Relaxed surfaces of Mo5N6 (P63/mcm)

Miller indices refer to the conventional cell with roughly a = 4.9 Å, c = 11.1 Å. A slab's termination, or an adsorbate's site, needn't be the most stable one. Unless it was free, the lattice is the bulk crystal's, which may come from another functional.

A (11-23) slab (60 Mo and 72 N atoms), relaxed in r2SCAN with the first 46 atoms held:
132
Lattice="8.4837 0 0 4.2418 13.2611 0 0 0 26.8128" pbc="T T F"
Mo 1.414 0.525 11.368
Mo 7.07 0.525 11.368
N 5.677 11.672 11.907
N 8.484 11.652 11.938
N 11.29 11.672 11.907
Mo 2.855 3.266 12.23
Mo 5.629 3.266 12.23
Mo 8.484 3.292 12.191
N 4.242 4.822 12.237
N 7.048 4.802 12.268
N 9.919 4.802 12.268
Mo 2.828 6.477 12.387
Mo 5.656 6.477 12.387
N 4.242 8.132 12.537
N 7.048 8.152 12.506
N 9.919 8.152 12.506
Mo 5.629 9.688 12.544
Mo 11.338 9.688 12.544
Mo 8.484 9.662 12.583
N 8.484 1.302 12.836
N 2.806 1.282 12.867
N 5.677 1.282 12.867
Mo 7.07 12.429 13.406
Mo 9.898 12.429 13.406
N 7.048 10.315 13.946
N 9.919 10.315 13.946
N 4.242 10.295 13.977
Mo 4.242 1.935 14.23
Mo 1.387 1.909 14.269
Mo 7.097 1.909 14.269
N 2.806 3.445 14.306
N 5.677 3.445 14.306
N 8.484 3.465 14.275
Mo 7.07 5.12 14.426
Mo 9.898 5.12 14.426
N 2.806 6.795 14.545
N 5.677 6.795 14.545
N 8.484 6.775 14.576
Mo 4.242 8.305 14.622
Mo 7.097 8.331 14.583
Mo 9.871 8.331 14.583
N 5.677 13.186 14.906
N 8.484 13.207 14.875
N 11.29 13.186 14.906
Mo 5.656 11.072 15.445
Mo 11.312 11.072 15.445
N 1.408 1.255 7.849
Mo 1.403 3.168 7.767
N 7.017 1.224 7.871
N 9.792 11.107 8.008
N 7.115 7.745 8.113
N 9.985 7.901 8.073
N 4.249 1.311 8.227
N 4.366 7.824 8.224
Mo 5.639 6.208 8.284
Mo 8.575 6.401 8.332
N 6.974 11.087 8.336
Mo 2.87 6.364 8.362
Mo 10.964 9.602 8.398
N 4.195 10.905 8.358
Mo 11.344 12.474 8.44
Mo 5.789 9.075 8.454
Mo 8.497 12.479 8.521
Mo 5.627 12.64 8.488
N 2.821 4.206 8.619
N 8.531 4.233 8.635
N 5.695 4.041 8.727
Mo 5.952 1.875 9.061
Mo 2.829 1.825 9.412
N 4.201 13.04 9.921
N 9.984 13.048 9.87
N 7.001 13.071 9.938
Mo 4.275 4.632 10.123
Mo 7.102 4.597 10.121
Mo 9.905 4.671 10.175
N 5.725 6.166 10.241
N 2.845 6.223 10.301
N 8.482 6.193 10.298
Mo 9.821 7.861 10.317
Mo 7.126 7.798 10.445
N 11.273 9.516 10.411
N 5.683 9.557 10.403
Mo 7.092 11.067 10.44
N 8.482 9.496 10.488
Mo 9.901 11.039 10.484
Mo 4.24 11.053 10.519
N 7.069 2.619 10.821
N 4.223 2.673 10.779
N 1.434 2.666 10.859
N 8.503 8.924 16.034
N 11.292 8.932 15.954
N 5.657 8.978 15.992
Mo 8.486 0.544 16.294
Mo 2.824 0.559 16.328
N 4.243 2.101 16.324
Mo 5.633 0.53 16.373
N 7.042 2.04 16.41
N 1.453 2.081 16.402
Mo 5.599 3.799 16.368
Mo 2.904 3.736 16.496
N 4.244 5.404 16.515
N 9.88 5.375 16.512
N 7.001 5.431 16.572
Mo 2.82 6.927 16.638
Mo 5.624 7 16.692
Mo 8.451 6.966 16.69
N 4.283 11.818 16.892
N 6.983 11.811 16.943
N 9.966 11.787 16.874
Mo 9.897 9.772 17.4
Mo 6.774 9.722 17.752
N 7.031 7.556 18.086
N 4.195 7.364 18.178
N 9.904 7.391 18.194
Mo 11.34 12.218 18.324
Mo 8.47 12.379 18.292
Mo 1.762 1.995 18.415
Mo 6.937 2.522 18.359
Mo 5.624 12.384 18.373
N 5.751 0.511 18.477
N 8.531 0.692 18.455
Mo 4.15 5.196 18.481
Mo 9.855 5.233 18.451
Mo 7.087 5.39 18.529
N 8.359 3.774 18.589
N 8.476 10.286 18.586
N 2.74 3.696 18.74
N 5.611 3.852 18.699
N 2.934 0.491 18.805
N 5.709 10.374 18.942
Mo 2.838 8.429 19.046
N 11.317 10.342 18.963

A (11-23) slab (60 Mo and 72 N atoms), relaxed in r2SCAN with the first 49 atoms held:
132
Lattice="8.4837 0 0 4.2418 13.2611 0 0 0 26.2733" pbc="T T F"
Mo 1.414 3.238 10.828
Mo 7.07 3.238 10.828
N 1.435 1.125 11.368
N 4.242 1.104 11.399
N 7.048 1.125 11.368
Mo 2.855 5.98 11.69
Mo 5.629 5.98 11.69
Mo 8.484 6.006 11.652
N 4.242 7.536 11.697
N 7.048 7.515 11.728
N 9.919 7.515 11.728
Mo 5.656 9.191 11.847
Mo 11.312 9.191 11.847
N 4.242 10.845 11.998
N 7.048 10.866 11.967
N 9.919 10.866 11.967
Mo 5.629 12.401 12.004
Mo 8.484 12.376 12.043
Mo 11.338 12.401 12.004
N 2.806 3.995 12.327
N 5.677 3.995 12.327
N 8.484 4.016 12.296
Mo 2.828 1.882 12.867
Mo 5.656 1.882 12.867
N 4.242 13.008 13.437
N 7.048 13.029 13.406
N 9.919 13.029 13.406
Mo 4.242 4.649 13.691
Mo 7.097 4.623 13.729
Mo 9.871 4.623 13.729
N 8.484 6.179 13.736
N 2.806 6.158 13.767
N 5.677 6.158 13.767
Mo 7.07 7.834 13.886
Mo 9.898 7.834 13.886
N 5.677 9.509 14.006
N 8.484 9.488 14.037
N 11.29 9.509 14.006
Mo 7.097 11.045 14.043
Mo 9.871 11.045 14.043
Mo 4.242 11.019 14.082
N 4.242 2.659 14.335
N 1.435 2.639 14.366
N 7.048 2.639 14.366
Mo 1.414 0.525 14.906
Mo 7.07 0.525 14.906
N 5.677 11.672 15.445
N 11.29 11.672 15.445
N 8.484 11.652 15.476
N 1.539 3.967 7.406
N 6.945 3.967 7.406
N 4.242 4.162 7.588
N 7.052 10.537 7.582
N 9.915 10.537 7.582
N 4.242 10.683 7.574
N 8.484 0.399 7.83
N 2.785 0.526 7.778
N 5.698 0.526 7.778
Mo 2.909 9.021 7.8
Mo 5.574 9.021 7.8
Mo 1.409 2.006 7.949
Mo 7.074 2.006 7.949
Mo 8.484 9.125 7.859
Mo 5.821 11.97 7.906
Mo 11.146 11.97 7.906
Mo 4.242 2.013 8.057
N 2.831 6.874 8.144
N 5.652 6.874 8.144
N 8.484 7.133 8.146
Mo 2.638 4.845 8.426
Mo 5.846 4.845 8.426
N 8.484 2.489 9.386
N 2.758 2.605 9.389
N 5.726 2.605 9.389
Mo 4.242 7.398 9.626
Mo 7.095 7.368 9.59
Mo 9.872 7.368 9.59
N 5.7 8.944 9.744
N 11.267 8.944 9.744
N 8.484 8.957 9.825
Mo 2.848 0.551 9.928
Mo 5.636 0.551 9.928
Mo 7.144 10.569 9.876
Mo 9.824 10.569 9.876
N 8.484 12.236 9.943
N 5.69 12.276 9.874
N 11.277 12.276 9.874
Mo 8.484 0.509 9.974
N 4.242 5.435 10.213
N 7.032 5.355 10.257
N 9.935 5.355 10.257
Mo 2.847 3.283 15.804
Mo 5.637 3.283 15.804
Mo 8.484 3.254 15.75
N 4.242 4.841 15.778
N 7.055 4.785 15.847
N 9.912 4.785 15.847
Mo 2.89 6.49 15.858
Mo 5.594 6.49 15.858
N 4.242 8.112 15.963
N 7.055 8.119 16.016
N 9.913 8.119 16.016
Mo 5.647 9.669 16.112
Mo 11.32 9.669 16.112
Mo 8.484 9.672 16.169
N 2.785 1.289 16.343
N 5.698 1.289 16.343
N 8.484 1.263 16.36
Mo 7.113 12.557 16.917
Mo 9.854 12.557 16.917
N 4.242 9.992 17.636
N 7.004 10.148 17.632
N 9.963 10.148 17.632
Mo 4.242 1.892 17.741
Mo 1.41 1.758 17.784
Mo 7.074 1.758 17.784
Mo 6.92 5.05 17.811
Mo 10.047 5.05 17.811
N 8.484 3.384 17.934
Mo 4.242 7.881 17.937
N 2.774 3.342 17.975
N 5.709 3.342 17.975
Mo 7.116 8.006 17.974
Mo 9.851 8.006 17.974
N 2.813 6.488 18.147
N 5.671 6.488 18.147
N 8.484 6.388 18.17
N 8.484 13.226 18.223
N 5.669 13.197 18.505
N 11.298 13.197 18.505
Mo 5.501 11.343 18.609
Mo 11.466 11.343 18.609

A (10-13) slab (40 Mo and 48 N atoms), relaxed in r2SCAN with the first 34 atoms held:
88
Lattice="4.898 0 0 2.449 16.8469 0 0 0 25.3731" pbc="T T F"
Mo 3.296 9.043 10.602
N 4.069 10.979 10.642
Mo 4.898 12.988 10.833
N 5.69 15.013 11.01
Mo 4.097 0.065 11.083
N 3.278 1.989 11.134
N 1.62 6.072 11.46
Mo 5.699 7.995 11.511
N 1.657 9.894 11.583
Mo 2.449 11.92 11.76
N 0.829 0.953 12.032
N 3.278 13.929 11.951
Mo 4.051 15.864 11.992
Mo 4.898 2.962 12.223
N 4.107 4.988 12.4
Mo 3.25 6.887 12.473
N 4.069 8.81 12.524
N 5.727 12.893 12.849
Mo 6.546 14.817 12.901
N 5.69 16.716 12.973
Mo 2.449 1.894 13.15
N 1.62 3.903 13.341
Mo 5.745 5.839 13.381
N 1.62 7.775 13.422
Mo 2.449 9.784 13.613
N 3.241 11.809 13.79
Mo 4.097 13.708 13.862
N 3.278 15.632 13.914
N 4.069 2.868 14.239
Mo 3.25 4.791 14.29
N 4.107 6.69 14.363
Mo 4.898 8.716 14.54
N 5.727 10.725 14.731
Mo 6.5 12.66 14.771
N 3.235 2.988 7.324
N 3.229 6.731 7.475
N 1.815 10.559 7.739
Mo 3.964 4.84 7.793
N 6.612 14.446 7.79
Mo 2.714 8.478 7.878
Mo 5.893 12.575 8.09
N 0.772 1.4 8.19
Mo 2.472 16.142 8.267
Mo 1.608 3.336 8.358
N 0.855 5.306 8.393
N 4.19 9.37 8.62
Mo 3.383 11.327 8.751
N 4.144 13.189 8.775
Mo 5.015 15.02 9.016
N 3.248 0.26 9.127
Mo 4.035 2.239 9.109
Mo 2.369 6.136 9.44
N 3.198 4.166 9.486
N 1.685 8.207 9.553
Mo 5.76 10.151 9.634
N 6.621 12.071 9.833
Mo 1.628 1.184 10.089
N 3.28 16.079 10.057
N 0.704 3.055 10.203
Mo 4.828 5.069 10.441
N 4.071 7.106 10.574
N 5.725 14.598 14.8
Mo 4.968 16.635 14.932
N 1.745 1.801 15.17
Mo 0.821 3.672 15.284
N 1.619 5.625 15.316
N 3.175 9.633 15.54
Mo 4.036 11.552 15.739
N 3.214 13.496 15.82
N 4.149 0.69 15.887
Mo 2.529 15.567 15.933
N 4.099 4.597 16.246
Mo 3.312 2.617 16.264
Mo 4.781 6.684 16.357
N 5.652 8.514 16.599
Mo 1.515 10.376 16.622
N 5.606 12.333 16.753
Mo 0.841 1.521 17.015
N 4.044 16.397 16.98
Mo 2.426 5.561 17.106
N 1.677 3.457 17.183
Mo 3.903 9.129 17.283
Mo 2.184 13.225 17.495
Mo 3.384 0.016 17.58
N 3.184 7.257 17.583
N 3.083 11.144 17.635
N 6.567 14.973 17.898
N 4.112 1.868 18.049

A (11-24) slab (60 Mo and 72 N atoms), relaxed in r2SCAN with the first 48 atoms held:
132
Lattice="8.4837 0 0 0 14.7595 0 0 0 25.571" pbc="T T F"
Mo 1.414 6.632 10.954
Mo 7.07 6.632 10.954
Mo 1.414 14.012 10.954
Mo 7.07 14.012 10.954
N 1.435 11.844 11.196
N 4.242 11.819 11.224
N 7.048 11.844 11.196
N 0 8.25 11.331
N 2.806 8.275 11.303
N 5.677 8.275 11.303
Mo 1.387 9.791 11.553
Mo 4.242 9.76 11.587
Mo 7.097 9.791 11.553
Mo 2.855 1.848 12.186
Mo 5.629 1.848 12.186
Mo 0 1.879 12.152
N 1.435 3.364 12.436
N 4.242 3.389 12.408
N 7.048 3.364 12.436
N 0 14.579 12.515
N 2.806 14.555 12.543
N 5.677 14.555 12.543
Mo 2.828 5.007 12.785
Mo 5.656 5.007 12.785
Mo 2.828 12.386 12.785
Mo 5.656 12.386 12.785
N 2.806 10.218 13.028
N 5.677 10.218 13.028
N 1.435 6.649 13.135
N 7.048 6.649 13.135
N 0 10.194 13.056
N 4.242 6.625 13.163
Mo 0 8.134 13.419
Mo 2.855 8.165 13.385
Mo 5.629 8.165 13.385
Mo 1.387 0.223 14.018
Mo 7.097 0.223 14.018
Mo 4.242 0.254 13.984
N 0 1.763 14.24
N 2.806 1.739 14.268
N 5.677 1.739 14.268
N 4.242 12.954 14.347
N 1.435 12.929 14.375
N 7.048 12.929 14.375
Mo 1.414 3.381 14.617
Mo 7.07 3.381 14.617
Mo 1.414 10.761 14.617
Mo 7.07 10.761 14.617
N 0.014 12.188 7.054
N 1.415 0.669 7.429
N 2.825 12.081 7.403
Mo 1.374 10.867 7.485
N 7.023 0.515 7.625
N 5.615 11.926 7.65
Mo 1.376 2.592 7.668
N 4.262 0.656 7.916
Mo 7.091 13.189 7.883
Mo 1.416 13.623 7.94
Mo 4.289 13.293 8.077
N 0.007 3.312 8.749
Mo 2.895 5.368 8.671
Mo 5.637 5.36 8.718
Mo 0.034 5.455 8.709
N 1.444 6.871 8.659
N 7.092 6.862 8.685
N 4.276 6.982 8.685
Mo 5.933 1.082 8.817
N 2.813 3.208 8.78
N 5.664 3.176 8.819
Mo 2.801 0.93 9.112
Mo 2.747 8.174 9.197
Mo 5.828 8.213 9.278
N 1.453 9.929 9.32
N 7.033 9.924 9.444
N 8.481 13.452 9.401
N 4.24 9.872 9.469
N 2.804 13.587 9.482
N 5.708 13.685 9.496
Mo 0.022 11.37 9.744
Mo 2.828 11.429 9.695
Mo 5.633 11.475 9.664
Mo 1.398 3.533 10.349
Mo 4.249 3.507 10.31
Mo 7.091 3.469 10.293
N 2.827 5.039 10.622
N 5.682 4.985 10.649
N 1.429 1.443 10.721
N 7.045 1.411 10.695
N 4.211 1.492 10.658
N 8.455 5.04 10.65
N 0.029 4.973 14.921
N 2.801 5.028 14.922
N 5.657 4.975 14.949
N 4.273 8.521 14.913
N 1.439 8.602 14.876
N 7.055 8.571 14.85
Mo 7.086 6.481 15.222
Mo 1.392 6.544 15.278
Mo 4.235 6.506 15.261
Mo 8.462 13.402 15.827
Mo 2.85 13.298 15.907
Mo 5.656 13.343 15.876
N 1.451 0.09 16.127
N 4.243 0.142 16.102
N 2.776 11.088 16.075
N 5.68 11.186 16.089
N 0.003 11.321 16.17
N 7.031 0.085 16.251
Mo 2.655 1.8 16.293
Mo 5.737 1.84 16.374
Mo 5.683 9.084 16.459
N 8.476 6.701 16.822
N 2.819 6.838 16.752
N 5.671 6.806 16.791
Mo 2.551 8.932 16.754
N 4.207 3.031 16.886
N 7.039 3.142 16.912
N 1.392 3.151 16.886
Mo 5.589 4.646 16.9
Mo 8.45 4.558 16.862
Mo 2.847 4.654 16.853
Mo 4.195 11.48 17.494
Mo 7.068 11.15 17.631
N 4.222 9.357 17.655
Mo 1.393 11.584 17.688
Mo 7.107 7.421 17.903
N 1.46 9.499 17.946
N 2.869 12.847 17.921
N 7.069 9.344 18.142
Mo 7.11 13.906 18.086
N 5.659 12.692 18.168
N 8.47 12.585 18.517

A (11-20) slab (50 Mo and 60 N atoms), relaxed in r2SCAN with the first 40 atoms held:
110
Lattice="8.4837 0 0 0 11.0398 0 0 0 27.6725" pbc="T T F"
Mo 1.387 2.76 12.188
Mo 4.242 2.76 12.235
Mo 7.097 2.76 12.188
N 1.435 6.981 12.216
N 4.242 6.981 12.179
N 7.048 6.981 12.216
N 1.435 9.579 12.216
N 4.242 9.579 12.179
N 7.048 9.579 12.216
N 0 1.461 13.045
N 2.806 1.461 13.007
N 5.677 1.461 13.007
N 0 4.059 13.045
N 2.806 4.059 13.007
N 5.677 4.059 13.007
Mo 0 8.28 12.989
Mo 2.855 8.28 13.035
Mo 5.629 8.28 13.035
Mo 1.414 0 13.836
Mo 7.07 0 13.836
Mo 1.414 5.52 13.836
Mo 7.07 5.52 13.836
Mo 2.855 2.76 14.637
Mo 5.629 2.76 14.637
N 0 6.981 14.628
N 0 9.579 14.628
Mo 0 2.76 14.684
N 2.806 6.981 14.665
N 5.677 6.981 14.665
N 2.806 9.579 14.665
N 5.677 9.579 14.665
Mo 4.242 8.28 15.438
N 1.435 1.461 15.457
N 4.242 1.461 15.494
N 7.048 1.461 15.457
N 1.435 4.059 15.457
N 4.242 4.059 15.494
N 7.048 4.059 15.457
Mo 1.387 8.28 15.484
Mo 7.097 8.28 15.484
Mo 1.392 2.76 7.372
Mo 4.242 2.76 7.449
Mo 7.092 2.76 7.372
N 0 1.436 8.146
N 2.747 1.419 8.098
N 5.736 1.419 8.098
N 0 4.084 8.146
N 2.747 4.101 8.098
N 5.736 4.101 8.098
Mo 1.632 5.534 9.215
Mo 6.852 5.534 9.215
Mo 1.632 11.026 9.215
Mo 6.852 11.026 9.215
N 0 6.725 9.571
N 0 9.835 9.571
Mo 2.85 2.76 9.739
Mo 5.634 2.76 9.739
N 2.845 6.951 9.743
N 5.638 6.951 9.743
N 2.845 9.608 9.743
N 5.638 9.608 9.743
Mo 0 2.76 9.771
N 1.424 1.462 10.549
N 7.059 1.462 10.549
N 1.424 4.058 10.549
N 7.059 4.058 10.549
Mo 1.388 8.28 10.491
Mo 4.242 8.28 10.46
Mo 7.096 8.28 10.491
N 4.242 1.455 10.627
N 4.242 4.065 10.627
Mo 2.844 5.551 11.447
Mo 5.639 5.551 11.447
Mo 2.844 11.009 11.447
Mo 5.639 11.009 11.447
Mo 2.844 0.031 16.225
Mo 5.639 0.031 16.225
Mo 2.844 5.489 16.225
Mo 5.639 5.489 16.225
N 4.242 6.975 17.045
N 4.242 9.585 17.045
N 1.424 6.982 17.123
N 7.059 6.982 17.123
N 1.424 9.577 17.123
N 7.059 9.577 17.123
Mo 1.388 2.76 17.181
Mo 4.242 2.76 17.212
Mo 7.096 2.76 17.181
N 2.845 1.431 17.929
N 5.638 1.431 17.929
N 2.845 4.089 17.929
N 5.638 4.089 17.929
Mo 0 8.28 17.902
Mo 2.85 8.28 17.934
Mo 5.634 8.28 17.934
N 0 1.205 18.101
N 0 4.315 18.101
Mo 1.632 0.014 18.457
Mo 6.852 0.014 18.457
Mo 1.632 5.506 18.457
Mo 6.852 5.506 18.457
N 0 6.956 19.527
N 0 9.604 19.527
N 2.747 6.939 19.574
N 5.736 6.939 19.574
N 2.747 9.621 19.574
N 5.736 9.621 19.574
Mo 4.242 8.28 20.223
Mo 1.392 8.28 20.3
Mo 7.092 8.28 20.3
